Relaxed structures from a DFT study of randomly placed interstitial C atoms in Rh (Fm-3m); 12.0 per 100 lattice sites

They can include metastable forms, forms that only their symmetry keeps from distorting, and reference structures, such as a clean host or a free molecule. Many lattices were held, and may come from another functional. Learned potentials proposed many of the starting structures, and made any amorphous part.

A periodic cell (25 C and 208 Rh atoms), relaxed in PBEsol with the lattice free:
233
Lattice="3.861 -9.653 9.6559 3.8674 -7.7129 -11.5802 13.5522 5.8014 -0.0057" pbc="T T T"
Rh 7.76 -5.78 -9.856
Rh 5.856 -7.721 -9.72
Rh 11.58 -5.801 -9.685
Rh 13.508 -3.854 -9.656
Rh 9.682 -3.839 -9.726
Rh 15.453 -1.973 -9.72
Rh 17.417 -3.86 -9.608
Rh 5.829 -9.655 -7.887
C 7.915 -5.806 -7.925
Rh 9.659 -9.68 -7.776
Rh 3.901 -7.776 -7.784
Rh 7.791 -7.796 -7.784
Rh 11.606 -7.749 -7.832
Rh 9.826 -5.787 -7.79
Rh 13.513 -5.811 -7.802
Rh 17.418 -5.823 -7.781
Rh 11.573 -3.881 -7.794
Rh 15.479 -3.886 -7.821
Rh 7.778 -3.807 -7.812
Rh 13.46 -1.96 -7.812
Rh 15.462 0.043 -7.791
C 3.913 -5.786 -7.72
Rh 5.882 -5.792 -7.746
C 5.963 -9.687 -5.943
Rh 5.814 -11.673 -5.82
Rh 9.687 -11.589 -5.813
Rh 7.898 -9.683 -5.808
Rh 11.583 -9.735 -5.825
Rh 9.624 -7.763 -5.803
Rh 5.81 -7.714 -5.754
C 11.603 -7.747 -5.798
Rh 13.607 -7.74 -5.812
Rh 17.4 -7.701 -5.816
Rh 15.485 -5.961 -5.813
Rh 7.75 -5.788 -5.836
Rh 11.594 -5.753 -5.808
Rh 13.476 -3.982 -5.813
C 15.463 -4.037 -5.805
Rh 9.684 -3.91 -5.847
Rh 17.443 -3.871 -5.78
Rh 7.887 -1.993 -5.829
Rh 11.476 -1.981 -5.832
C 13.47 -1.994 -5.787
Rh 15.526 -1.939 -5.764
Rh 13.543 0.04 -5.782
Rh 3.938 -5.794 -5.7
Rh 5.813 -3.887 -5.747
C 15.528 0.07 -5.449
Rh 9.704 -13.482 -3.881
Rh 7.81 -11.61 -3.881
Rh 11.514 -11.58 -3.876
C 13.517 -11.572 -3.896
Rh 15.524 -11.544 -3.871
Rh 5.81 -9.682 -3.868
Rh 13.554 -9.579 -3.858
Rh 17.36 -9.583 -3.859
Rh 15.476 -7.722 -3.853
Rh 19.37 -7.645 -3.876
Rh 17.398 -5.853 -3.863
C 7.712 -5.826 -3.866
C 9.506 -0.062 -3.897
Rh 9.674 -9.68 -3.835
Rh 7.789 -7.806 -3.834
Rh 3.884 -7.713 -3.757
Rh 11.595 -7.732 -3.77
Rh 5.716 -5.8 -3.788
Rh 9.718 -5.798 -3.814
Rh 13.565 -5.823 -3.791
Rh 11.616 -4.053 -3.823
Rh 3.909 -3.866 -3.753
Rh 15.51 -3.913 -3.774
Rh 7.72 -3.826 -3.788
Rh 9.595 -2.057 -3.807
C 11.612 -2.122 -3.751
Rh 7.568 0.009 -3.833
Rh 11.539 -0.031 -3.839
C 11.945 1.91 -3.843
Rh 13.839 1.956 -3.815
Rh 13.603 -1.974 -3.742
Rh 5.795 -1.926 -3.739
Rh 15.556 -0.02 -3.548
Rh 19.357 -9.575 -2.124
Rh 7.793 -17.227 -2.003
Rh 9.705 -15.4 -1.984
Rh 7.801 -13.448 -1.985
Rh 5.826 -11.651 -1.956
Rh 15.49 -9.64 -1.963
Rh 13.536 -7.717 -2.005
Rh 17.388 -7.662 -1.992
Rh 15.513 -5.777 -1.953
Rh 13.628 3.911 -1.994
Rh 11.59 -13.497 -1.948
Rh 15.455 -13.518 -1.883
Rh 9.687 -11.577 -1.943
Rh 13.516 -11.581 -1.884
Rh 17.342 -11.597 -1.946
Rh 7.846 -9.66 -1.919
Rh 11.548 -9.668 -1.936
Rh 9.711 -7.769 -1.92
Rh 5.771 -7.673 -1.874
Rh 7.733 -5.791 -1.86
Rh 11.57 -5.786 -1.906
Rh 13.578 -3.927 -1.902
Rh 17.361 -3.87 -1.899
Rh 2.045 -3.814 -1.879
Rh 5.754 -3.811 -1.873
Rh 7.684 -1.972 -1.856
Rh 15.532 -2.001 -1.875
Rh 3.897 -1.881 -1.902
Rh 5.796 0.008 -1.884
Rh 13.571 -0.008 -1.926
Rh 11.625 1.945 -1.891
C 5.836 -9.66 -1.829
Rh 3.921 -5.78 -1.841
Rh 9.666 -3.863 -1.837
Rh 11.583 -2.002 -1.781
Rh 9.588 -0.074 -1.818
C 9.616 1.971 -1.802
C 19.361 -9.625 -0.187
Rh 7.841 -15.405 -0.119
Rh 9.7 -13.446 -0.091
Rh 15.423 -11.603 -0.062
Rh 13.493 -9.724 -0.05
Rh 17.327 -9.627 -0.136
Rh 15.517 -7.674 -0.069
Rh 19.375 -7.601 -0.087
Rh 7.79 -11.577 -0.014
Rh 11.586 -11.575 -0.043
Rh 9.687 -9.656 0.008
Rh 7.787 -7.771 0.04
Rh 11.497 -7.722 0.003
C 13.51 -7.697 0.002
Rh 9.741 -5.782 0.04
Rh 17.416 -5.784 -0.023
Rh 13.503 -5.69 0.004
Rh 11.562 -3.88 0.037
Rh 3.887 -3.832 0.043
Rh 15.492 -3.846 0.008
Rh 13.545 -2.085 0.02
Rh 2.043 -1.913 0.001
Rh 5.782 -1.93 0.019
Rh 7.69 -0.051 0.047
C 13.545 -0.124 0.036
Rh 3.888 0.002 -0.022
Rh 15.576 0.02 0.018
Rh 5.826 1.925 0.001
Rh 13.577 1.937 0.018
Rh 11.533 3.87 0.013
C 13.544 3.984 -0.022
Rh 5.828 -9.621 0.126
Rh 3.844 -7.68 0.055
Rh 5.717 -5.763 0.062
Rh 7.716 -3.77 0.056
Rh 9.649 -1.957 0.052
Rh 11.528 -0.034 0.062
C 7.728 -5.776 0.177
Rh 9.641 1.91 0.161
Rh 7.808 -13.439 1.848
Rh 5.861 -11.552 1.847
Rh 9.697 -11.575 1.839
Rh 17.387 -7.605 1.843
Rh 15.454 -5.754 1.793
Rh 17.42 -3.786 1.818
Rh 13.505 -11.626 1.852
Rh 11.569 -9.657 1.91
Rh 15.244 -9.657 1.892
Rh 7.778 -9.577 1.896
C 17.154 -9.55 1.852
Rh 5.821 -7.661 1.941
Rh 3.877 -5.761 1.938
Rh 11.529 -5.741 1.946
Rh 13.476 -3.827 1.929
Rh 3.898 -1.926 1.906
Rh 15.462 -1.895 1.924
Rh 5.822 -0.04 1.887
Rh 9.661 -0.046 1.948
Rh 9.691 -7.728 1.961
Rh 13.437 -7.696 1.99
Rh 1.996 -3.876 1.959
Rh 5.788 -3.83 1.965
Rh 9.671 -3.827 1.983
Rh 7.728 -1.954 1.951
Rh 11.565 -1.954 1.962
Rh 13.537 0 2.018
Rh 11.566 1.908 1.973
Rh 7.747 -5.766 2.111
C 15.232 -5.785 3.727
Rh 5.897 -13.471 3.791
Rh 13.422 -9.645 3.762
Rh 15.429 -7.753 3.823
Rh 11.515 -7.696 3.842
Rh 13.302 -5.754 3.832
Rh 17.407 -5.752 3.802
Rh 3.902 -3.889 3.834
Rh 15.4 -3.753 3.816
C 17.448 -3.685 3.806
Rh 9.681 -1.937 3.836
Rh 13.498 -1.876 3.825
Rh 11.58 -0.01 3.821
Rh 15.477 0.037 3.82
Rh 7.797 -11.553 3.867
C 9.837 -11.551 3.885
C 5.829 -11.455 3.921
Rh 9.662 -9.551 3.86
Rh 5.911 -9.486 3.872
Rh 7.774 -7.68 3.885
Rh 3.888 -7.525 3.854
Rh 5.822 -5.759 3.879
Rh 9.679 -5.77 3.877
Rh 7.731 -3.836 3.859
Rh 11.58 -3.801 3.86
Rh 9.67 -3.841 5.684
Rh 9.655 -7.672 5.801
Rh 13.426 -7.677 5.778
Rh 5.853 -7.635 5.829
Rh 7.73 -5.784 5.762
Rh 11.549 -5.776 5.774
Rh 15.415 -5.753 5.779
Rh 3.915 -5.745 5.796
Rh 13.407 -3.795 5.789
Rh 11.623 -1.872 5.75
Rh 15.471 -1.72 5.803
Rh 5.893 -11.508 5.919
Rh 7.778 -9.55 5.863
C 15.404 -3.658 5.893
Rh 17.47 -3.746 5.855
Rh 5.877 -9.562 7.696
Rh 7.75 -7.685 7.73
Rh 3.938 -7.623 7.705
Rh 9.65 -5.861 7.722
Rh 11.477 -7.713 7.766
Rh 13.469 -5.7 7.755
Rh 15.434 -3.817 7.82

A periodic cell (25 C and 208 Rh atoms), relaxed in PBEsol with the lattice free:
233
Lattice="3.8657 -7.7421 -11.5597 -11.6067 3.8681 -7.7077 7.7324 11.6033 -3.8462" pbc="T T T"
Rh -1.913 3.771 -21.232
C -1.95 5.783 -21.221
Rh 0.086 5.77 -21.207
Rh -3.892 0.074 -19.352
Rh -3.867 3.823 -19.411
Rh -5.913 -1.953 -19.302
Rh -1.935 1.927 -19.348
Rh 0.036 3.837 -19.274
Rh 1.92 5.754 -19.285
Rh 0.058 7.691 -19.294
Rh -1.875 5.776 -19.242
Rh -5.877 -0.01 -17.516
Rh -5.846 -3.945 -17.371
Rh -7.745 -1.998 -17.393
Rh -2.038 -0.019 -17.404
Rh -3.894 1.846 -17.398
Rh 0.032 1.993 -17.384
Rh 3.858 1.989 -17.371
C -3.886 3.787 -17.439
Rh 1.948 3.848 -17.38
Rh -1.854 3.867 -17.394
Rh 5.725 3.856 -17.382
Rh 3.854 5.739 -17.365
Rh 0.071 5.795 -17.384
Rh -1.897 7.633 -17.355
Rh 0.079 9.57 -17.355
Rh -3.846 -2.036 -17.344
C -0.134 -0.017 -17.347
Rh -3.897 5.791 -17.301
Rh 1.957 7.647 -17.329
C -1.925 9.629 -17.335
C -5.826 -0.038 -15.583
Rh -5.82 -2.06 -15.461
Rh -7.824 0.004 -15.537
Rh 3.845 3.849 -15.505
Rh 1.966 5.782 -15.457
Rh 0.068 7.685 -15.457
Rh -3.867 -4.098 -15.427
Rh 0.025 -3.902 -15.436
Rh -1.816 -2.002 -15.381
Rh 1.917 -2.013 -15.397
Rh -3.8 -0.073 -15.419
Rh 3.827 -0.046 -15.37
Rh -1.849 1.905 -15.353
Rh 1.906 1.918 -15.402
Rh 5.782 1.934 -15.412
Rh -5.894 1.992 -15.416
Rh 0.173 3.871 -15.417
Rh 7.735 3.9 -15.369
Rh 5.796 5.728 -15.432
Rh -1.866 5.87 -15.386
Rh -3.941 7.715 -15.397
Rh 3.813 7.675 -15.4
Rh 1.985 9.563 -15.368
C -3.78 -2.177 -15.274
Rh 0.012 -0.022 -15.327
C -3.866 1.945 -15.3
Rh -3.912 3.948 -15.344
C -1.776 3.928 -15.324
Rh -1.922 9.691 -15.341
Rh -1.897 -3.94 -13.573
Rh 5.758 -0.04 -13.647
Rh 0.05 -5.709 -13.541
Rh 1.951 -3.892 -13.521
Rh 0.048 -1.964 -13.51
Rh 3.809 -1.991 -13.547
C -7.697 0.019 -13.541
Rh -5.725 -0.02 -13.462
Rh 1.938 -0.037 -13.523
Rh 3.82 1.847 -13.526
Rh 7.649 1.941 -13.548
Rh -7.783 2.045 -13.511
C 3.86 3.843 -13.479
Rh 1.871 3.859 -13.467
Rh 5.855 3.881 -13.513
Rh 9.697 3.932 -13.526
Rh -5.848 3.952 -13.464
Rh 7.739 5.804 -13.488
Rh -5.959 7.712 -13.464
Rh -3.861 9.744 -13.472
Rh -3.818 -2.005 -13.359
Rh -1.857 -0.027 -13.427
Rh 0.067 1.91 -13.439
Rh -3.92 5.764 -13.416
Rh 0.067 5.752 -13.426
Rh 3.849 5.844 -13.443
C -4.002 7.748 -13.366
Rh -1.935 7.749 -13.444
Rh 2.067 7.737 -13.435
Rh 5.784 7.731 -13.381
C 0.106 7.756 -13.449
Rh -0.008 9.746 -13.407
Rh 3.867 9.653 -13.381
Rh -1.954 11.612 -13.436
Rh -3.837 1.965 -13.347
Rh -1.885 3.896 -13.339
C 5.692 0.018 -11.673
Rh 7.711 3.884 -11.708
Rh 9.678 5.773 -11.661
Rh 1.969 -5.794 -11.568
C -1.896 -3.901 -11.554
Rh 0.116 -3.89 -11.582
Rh 3.816 -3.872 -11.6
Rh 1.954 -1.989 -11.613
Rh 5.729 -2.013 -11.647
Rh -1.889 -1.91 -11.558
Rh 0.065 -0.039 -11.64
Rh 3.72 -0.017 -11.605
Rh -1.898 1.942 -11.606
Rh 5.746 2.002 -11.58
Rh -3.935 3.904 -11.568
Rh 0.091 3.868 -11.56
Rh -7.777 4.017 -11.551
Rh -1.919 5.797 -11.574
Rh 5.751 5.816 -11.565
Rh 7.7 7.761 -11.626
Rh -3.823 11.594 -11.561
Rh -1.949 13.537 -11.553
Rh -7.744 -0.005 -11.474
Rh -3.721 -0.031 -11.516
Rh 1.944 1.944 -11.548
Rh -9.781 2.019 -11.519
Rh -5.765 1.997 -11.503
C -7.812 2.061 -11.465
Rh 3.825 3.874 -11.464
Rh -5.84 5.803 -11.519
Rh 1.943 5.814 -11.482
Rh 3.838 7.727 -11.513
Rh -5.802 9.667 -11.545
Rh -1.926 9.748 -11.512
Rh 1.963 9.676 -11.479
Rh -0.014 11.609 -11.513
C -5.665 -0.058 -11.368
Rh -3.887 7.785 -11.422
Rh 0.039 7.786 -11.445
C 7.609 3.875 -9.785
Rh 1.924 -3.878 -9.668
Rh 3.79 -1.939 -9.68
Rh -7.766 5.826 -9.743
Rh -5.806 7.766 -9.667
Rh -0.015 13.511 -9.65
Rh 0.04 -2.033 -9.629
Rh -1.97 -0.102 -9.569
C 0.08 -0.06 -9.635
Rh 2.047 0.011 -9.633
Rh 5.676 0.015 -9.619
C -1.994 1.887 -9.604
Rh -3.962 1.96 -9.559
Rh 0.064 1.984 -9.612
Rh 3.809 1.974 -9.599
Rh -9.73 3.899 -9.629
Rh -5.772 3.874 -9.607
Rh -1.933 3.887 -9.621
Rh 1.922 3.86 -9.61
Rh 5.642 3.869 -9.59
Rh -3.957 5.805 -9.626
Rh 0.089 5.795 -9.612
Rh 3.833 5.796 -9.601
Rh 7.63 5.846 -9.598
C -1.934 5.975 -9.606
Rh 1.94 7.743 -9.61
Rh 5.616 7.751 -9.613
Rh -1.919 7.927 -9.62
C 7.536 7.958 -9.636
Rh -3.861 9.73 -9.64
Rh 0.02 9.732 -9.631
Rh 3.85 9.686 -9.594
Rh -1.921 11.613 -9.631
Rh 1.918 11.617 -9.629
Rh -7.75 1.955 -9.49
Rh -5.769 -0.022 -9.424
C -7.762 5.811 -7.791
Rh 3.826 7.74 -7.759
Rh -3.894 7.781 -7.803
Rh 0.024 7.774 -7.804
Rh 1.912 9.707 -7.781
Rh 3.868 11.613 -7.804
Rh 1.94 -1.873 -7.737
Rh 3.813 0.04 -7.685
Rh -5.796 1.942 -7.654
Rh 5.67 1.92 -7.665
Rh 1.935 1.973 -7.665
Rh -7.746 3.788 -7.693
Rh -11.577 3.881 -7.739
Rh 3.817 3.862 -7.684
Rh 1.916 5.742 -7.728
Rh -5.751 5.771 -7.738
Rh 5.714 5.817 -7.66
Rh -1.924 9.749 -7.747
Rh 5.827 9.722 -7.713
Rh 0.008 11.609 -7.733
Rh 1.933 13.513 -7.742
Rh -1.99 -1.933 -7.649
Rh -3.874 -0.026 -7.618
Rh 0.006 0.033 -7.622
Rh -1.953 1.957 -7.587
Rh -3.921 3.855 -7.648
Rh 0.041 3.855 -7.649
Rh -1.942 5.761 -7.641
Rh 7.719 7.793 -7.629
Rh 1.879 -3.803 -5.814
Rh -0.018 -1.727 -5.771
Rh -1.954 0.029 -5.767
Rh 1.903 0.078 -5.795
Rh -3.866 1.929 -5.769
Rh 3.811 1.942 -5.768
Rh -0.007 1.96 -5.766
Rh -5.76 3.792 -5.766
Rh 1.897 3.848 -5.76
Rh -1.94 3.863 -5.773
Rh -3.884 5.705 -5.782
Rh -0.006 5.686 -5.776
Rh 3.813 5.658 -5.764
C 4.036 7.599 -5.775
Rh -1.965 7.741 -5.795
C 0.006 7.692 -5.824
Rh 1.961 7.724 -5.767
Rh 5.958 7.757 -5.755
Rh 3.856 9.664 -5.793
Rh 7.764 9.711 -5.753
Rh 5.901 11.633 -5.787
C 3.89 11.69 -5.802
Rh -1.907 1.966 -3.887
Rh -0.016 3.85 -3.854
Rh 5.859 9.681 -3.93
Rh -0.009 0.066 -3.845
Rh 1.881 1.951 -3.849
Rh 3.836 3.854 -3.843
Rh 1.904 5.708 -3.825
Rh 3.864 7.686 -3.8
Rh 1.867 3.868 -1.973
Rh 3.867 5.742 -2.001
Rh -0.015 1.953 -1.948

A periodic cell (25 C and 208 Rh atoms), relaxed in PBEsol with the lattice free:
233
Lattice="0.0056 7.7208 11.5886 -0.0042 -11.5836 7.7272 15.4644 0.0074 0.0026" pbc="T T T"
Rh 7.654 -0.019 0.024
Rh 15.425 0.009 0.023
Rh 15.434 -1.915 1.806
Rh 11.697 -1.951 1.947
Rh 13.505 0.037 1.919
C 9.68 -2.003 2.014
Rh 3.841 -1.914 1.965
Rh 7.654 -1.935 1.958
Rh 1.917 -0.008 1.95
Rh 5.814 -0.031 1.971
Rh 9.672 0.045 2.026
C 15.459 -1.919 3.746
Rh 7.765 -3.852 3.776
Rh 15.463 0.093 3.845
Rh 1.922 1.912 3.848
Rh 13.557 1.913 3.838
Rh 1.879 -5.752 3.862
Rh 5.794 -5.765 3.934
Rh 13.522 -5.766 3.878
Rh 11.64 -3.898 3.873
Rh 15.423 -3.922 3.866
Rh 3.832 -3.804 3.878
Rh 2.007 -1.896 3.86
Rh 5.76 -1.887 3.858
Rh 13.445 -1.924 3.862
Rh 3.856 0.008 3.853
Rh 7.677 0.022 3.868
Rh 11.648 0.041 3.874
Rh 5.789 1.908 3.869
Rh 9.646 1.854 3.858
Rh 9.714 -1.912 3.974
Rh 1.851 -7.684 5.718
Rh 3.883 -5.777 5.728
Rh 15.369 -5.785 5.746
Rh 1.938 -3.861 5.683
Rh 5.776 -3.815 5.733
C 7.843 -3.719 5.722
Rh 3.866 -1.848 5.739
Rh 0.032 1.892 5.74
Rh 7.692 1.885 5.725
C 7.753 -7.819 5.806
Rh 5.757 -7.676 5.788
Rh 9.78 -7.723 5.817
Rh 13.53 -7.714 5.785
Rh 7.823 -5.781 5.775
Rh 11.599 -5.81 5.791
Rh 9.823 -3.867 5.788
Rh 13.447 -3.914 5.79
Rh 11.625 -1.919 5.781
Rh 15.421 -1.879 5.78
Rh 7.738 -1.773 5.779
Rh 5.742 -0.007 5.756
Rh 9.681 -0.015 5.757
Rh 13.517 0.043 5.757
Rh 1.993 0.068 5.772
Rh 3.864 1.931 5.759
Rh 11.608 1.892 5.753
Rh 1.878 3.79 5.757
Rh 5.807 3.827 5.762
Rh 11.704 -11.553 7.728
Rh 1.85 -9.773 7.74
Rh 9.709 -9.563 7.746
Rh 13.536 -9.645 7.731
C 1.822 -7.804 7.726
Rh 3.902 -7.696 7.713
Rh 11.635 -7.726 7.741
Rh 15.312 -7.723 7.71
Rh 1.948 -5.794 7.66
Rh 5.811 -5.834 7.744
Rh 13.476 -5.819 7.693
Rh 11.597 -3.876 7.726
Rh 15.343 -3.903 7.677
C 1.886 -3.779 7.65
Rh 3.889 -3.828 7.688
Rh 9.707 -1.899 7.739
Rh 13.41 -1.924 7.714
Rh 1.985 -1.808 7.699
Rh 5.796 -1.819 7.729
Rh 7.747 -0.076 7.743
Rh 11.587 -0.124 7.743
Rh 3.881 0.001 7.715
Rh 0.014 0.138 7.717
Rh 1.942 1.917 7.715
Rh 5.68 1.909 7.708
C 7.622 1.934 7.718
Rh 3.821 3.737 7.699
Rh 0.157 3.847 7.738
Rh 7.729 3.934 7.729
C 9.675 -11.524 7.77
C 3.922 -9.727 7.829
Rh 5.885 -9.687 7.761
Rh 7.744 -7.712 7.82
Rh 9.743 -5.79 7.775
C 5.919 -3.83 7.778
Rh 7.89 -3.839 7.771
C 15.385 -1.797 7.793
C 11.653 1.828 7.8
Rh 9.657 1.899 7.772
Rh 13.625 1.898 7.751
Rh 11.598 3.914 7.815
C 13.682 3.932 7.814
Rh 5.832 -7.728 9.65
Rh 9.677 -7.713 9.557
Rh 3.887 -5.82 9.572
Rh 7.748 -5.777 9.639
Rh 11.636 -5.774 9.633
Rh 1.941 0.023 9.609
Rh 3.854 1.939 9.567
Rh 7.666 -9.668 9.68
Rh 11.663 -9.652 9.661
Rh 15.42 -9.68 9.673
Rh 1.879 -7.768 9.728
Rh 13.522 -7.726 9.653
Rh 15.404 -5.906 9.688
Rh 1.951 -3.855 9.685
Rh 9.708 -3.858 9.653
Rh 13.406 -3.883 9.678
Rh 5.846 -3.815 9.744
Rh 3.902 -1.891 9.672
Rh 7.784 -1.907 9.667
Rh 11.6 -1.942 9.679
Rh 9.676 -0.062 9.707
Rh 5.817 -0.047 9.652
Rh 13.529 0 9.718
Rh 0.005 1.927 9.686
Rh 7.748 1.926 9.723
Rh 1.876 3.858 9.69
Rh 5.81 3.883 9.69
Rh 9.681 3.906 9.722
Rh 7.71 5.719 9.698
Rh 0.027 5.81 9.728
Rh 11.659 5.786 9.723
Rh 3.871 -9.689 9.784
C 15.392 -3.944 9.794
Rh 15.41 -1.898 9.751
Rh 11.6 1.909 9.785
Rh 13.587 3.888 9.797
Rh 3.828 5.771 9.777
C 9.574 -7.724 11.521
Rh 11.647 -7.703 11.486
C 3.858 -5.791 11.498
Rh 9.648 -5.706 11.528
Rh 7.742 -3.848 11.548
Rh 9.659 -1.957 11.543
Rh 7.78 -0.03 11.532
Rh 11.605 -0.023 11.516
Rh 5.877 1.943 11.529
Rh 9.652 1.94 11.536
C 3.852 2.006 11.544
Rh 3.866 -7.815 11.596
Rh 15.449 -7.751 11.588
Rh 7.6 -7.737 11.566
Rh 1.843 -5.831 11.606
Rh 5.881 -5.789 11.572
Rh 13.532 -5.783 11.602
Rh 11.617 -3.861 11.567
Rh 3.875 -3.783 11.572
Rh 1.928 -2.022 11.629
Rh 5.849 -1.905 11.56
Rh 13.504 -1.948 11.615
C 1.849 -0.053 11.614
Rh 3.913 -0.035 11.567
Rh 15.331 0.004 11.627
Rh 1.837 1.997 11.613
Rh 13.572 1.955 11.588
Rh 11.636 3.843 11.568
Rh 0.004 3.87 11.614
Rh 7.735 3.864 11.554
Rh 3.84 3.983 11.616
Rh 9.684 5.737 11.562
Rh 1.905 5.801 11.615
Rh 5.817 5.764 11.601
Rh 13.526 5.805 11.602
Rh 3.869 7.602 11.631
Rh 15.43 -3.869 11.753
Rh 5.858 -3.829 13.42
Rh 9.65 -3.848 13.353
Rh 3.877 -1.919 13.42
Rh 7.767 -1.888 13.445
Rh 9.601 -7.684 13.538
Rh 13.627 -7.701 13.483
C 11.611 -7.63 13.483
Rh 0.024 -5.79 13.517
Rh 3.81 -5.826 13.514
Rh 7.702 -5.808 13.467
Rh 11.624 -5.656 13.509
Rh 13.549 -3.855 13.539
Rh 1.859 -3.839 13.524
Rh 11.633 -2.025 13.505
Rh 5.863 -0.052 13.488
Rh 9.62 -0.016 13.482
C 11.619 -0.023 13.523
Rh 7.863 1.916 13.506
Rh 11.631 1.994 13.502
Rh 9.71 3.747 13.511
Rh 13.516 3.835 13.498
Rh 1.903 3.894 13.545
Rh 5.795 3.967 13.547
Rh 15.406 -1.938 13.569
Rh 1.848 0.023 13.611
Rh 13.614 0.007 13.554
C 5.874 1.95 13.564
Rh 3.814 1.992 13.579
Rh 15.418 1.991 13.563
C 9.846 -3.865 15.284
Rh 5.831 -5.878 15.434
Rh 3.755 -3.861 15.447
C 5.777 -3.857 15.43
Rh 7.778 -3.885 15.43
Rh 5.831 -1.858 15.419
Rh 9.709 -1.889 15.441
C 3.762 -1.768 15.351
Rh 7.798 -0.023 15.383
Rh 9.739 1.938 15.436
Rh 1.809 -5.796 15.473
Rh 9.655 -5.843 15.497
Rh 13.606 -5.679 15.504
Rh 0.002 -3.859 15.48
Rh 11.773 -3.838 15.504
Rh 1.779 -1.921 15.467
Rh 13.573 -1.935 15.505
Rh 11.633 -0.011 15.537
Rh 15.411 0.023 15.476
Rh 3.82 0.153 15.461
C 3.779 -5.915 15.561
Rh 1.832 -3.887 17.423
Rh 5.818 -3.918 17.448
Rh 9.704 -3.868 17.372
Rh 13.559 -3.856 17.437
Rh 3.836 -1.954 17.384
Rh 7.726 -2.03 17.405
Rh 11.682 -1.885 17.4
Rh 15.423 -1.947 17.392
